Relaxed point defects in CoIr2 (Immm)

Each is one defect in a periodic cell, named by the atoms that it adds and removes. Nearby atoms may have rearranged, and its site needn't be the most stable one. Unless it was free, the lattice is the bulk crystal's, which may come from another functional.

One Co vacancy (Co18Ir38, net moment 29.9 μB), relaxed in r2SCAN:
56
Lattice="-5.3606 0 7.9203 -6.7007 -5.5815 -3.9601 -1.3401 -9.3025 3.9601" pbc="T T T"
Ir -6.701 -5.582 -1.351
Ir -6.699 -9.297 -1.306
Co -8.052 -11.164 0.004
Co -8.042 -7.444 0
Co -5.358 -7.441 0.001
Co -5.355 -3.725 0.004
Co -2.692 -3.727 0.003
Ir -6.705 -13.033 1.287
Ir -9.389 -9.291 1.313
Ir -6.701 -9.302 1.301
Ir -4.011 -9.301 1.314
Ir -9.391 -5.58 1.31
Ir -6.703 -5.584 1.273
Ir -4.015 -5.595 1.309
Ir -1.336 -1.849 1.289
Ir -2.67 -3.712 2.649
Ir -8.041 -11.171 2.655
Ir -5.374 -11.175 2.651
Ir -2.674 -7.455 2.672
Ir -10.727 -7.43 2.672
Ir -8.037 -7.444 2.657
Ir -5.365 -7.441 2.659
Ir -8.037 -3.72 2.655
Ir -5.361 -3.72 2.657
Co -9.379 -13.024 3.964
Co -9.383 -9.312 3.963
Co -6.689 -9.308 3.968
Co -4.038 -9.307 3.957
Co -9.363 -5.577 3.963
Co -6.712 -5.576 3.953
Co -4.018 -5.572 3.957
Co -4.023 -1.86 3.956
Ir -2.674 -7.454 5.248
Ir -10.727 -7.429 5.248
Ir -10.731 -11.172 5.271
Ir -8.04 -11.164 5.263
Ir -5.365 -11.164 5.265
Ir -8.037 -7.443 5.261
Ir -5.365 -7.44 5.263
Ir -8.028 -3.709 5.269
Ir -5.36 -3.713 5.265
Ir -12.065 -13.035 6.632
Ir -9.387 -9.289 6.611
Ir -6.699 -9.3 6.647
Ir -4.01 -9.304 6.61
Ir -9.391 -5.583 6.606
Ir -6.7 -5.582 6.62
Ir -4.013 -5.593 6.608
Ir -6.696 -1.851 6.633
Co -10.709 -11.157 7.917
Co -8.047 -11.16 7.916
Co -8.043 -7.443 7.92
Co -5.359 -7.44 7.92
Co -5.349 -3.72 7.916
Ir -6.702 -5.587 9.226
Ir -6.7 -9.302 9.272

One Ir vacancy (Co19Ir37, net moment 32.5 μB), relaxed in r2SCAN:
56
Lattice="-5.3606 0 7.9203 -6.7007 -5.5815 -3.9601 -1.3401 -9.3025 3.9601" pbc="T T T"
Co -6.699 -5.582 -3.945
Ir -6.7 -9.272 -1.312
Co -8.042 -11.163 -0.008
Co -8.017 -7.405 -0.021
Co -5.374 -7.404 -0.017
Co -5.382 -3.763 -0.02
Co -2.657 -3.701 0.012
Ir -6.729 -13.045 1.318
Ir -9.385 -9.302 1.312
Ir -6.704 -9.301 1.302
Ir -4.025 -9.303 1.303
Ir -9.366 -5.581 1.289
Ir -6.701 -5.582 1.294
Ir -4.028 -5.58 1.29
Ir -4.013 -1.862 1.31
Ir -1.311 -1.836 1.32
Ir -8.039 -11.191 2.644
Ir -5.359 -3.719 2.648
Ir -5.363 -11.164 2.663
Ir -10.72 -7.436 2.659
Ir -8.043 -7.445 2.656
Ir -5.359 -7.449 2.655
Ir -2.678 -7.446 2.657
Ir -8.045 -3.719 2.66
Ir -2.68 -3.717 2.666
Co -9.361 -13.062 3.941
Co -9.4 -9.292 3.974
Co -6.703 -9.303 3.961
Co -4.005 -9.305 3.977
Co -9.397 -5.579 3.978
Co -6.706 -5.583 3.95
Co -4.001 -5.599 3.969
Co -4.027 -1.863 3.964
Ir -10.719 -11.165 5.272
Ir -8.047 -11.164 5.255
Ir -2.657 -7.459 5.28
Ir -10.746 -7.423 5.282
Ir -8.051 -7.436 5.263
Ir -5.351 -7.443 5.266
Ir -8.048 -3.72 5.269
Ir -5.356 -3.726 5.258
Ir -12.063 -13.031 6.619
Ir -9.367 -9.301 6.62
Ir -6.687 -9.304 6.613
Ir -3.982 -9.303 6.612
Ir -9.419 -5.58 6.611
Ir -6.717 -5.582 6.616
Ir -4.032 -5.589 6.624
Ir -6.698 -1.86 6.616
Co -10.745 -11.176 7.932
Co -8.033 -11.164 7.919
Co -8.031 -7.445 7.92
Co -5.368 -7.438 7.919
Co -5.363 -3.716 7.914
Ir -6.7 -9.304 9.238
Ir -6.699 -5.579 9.232
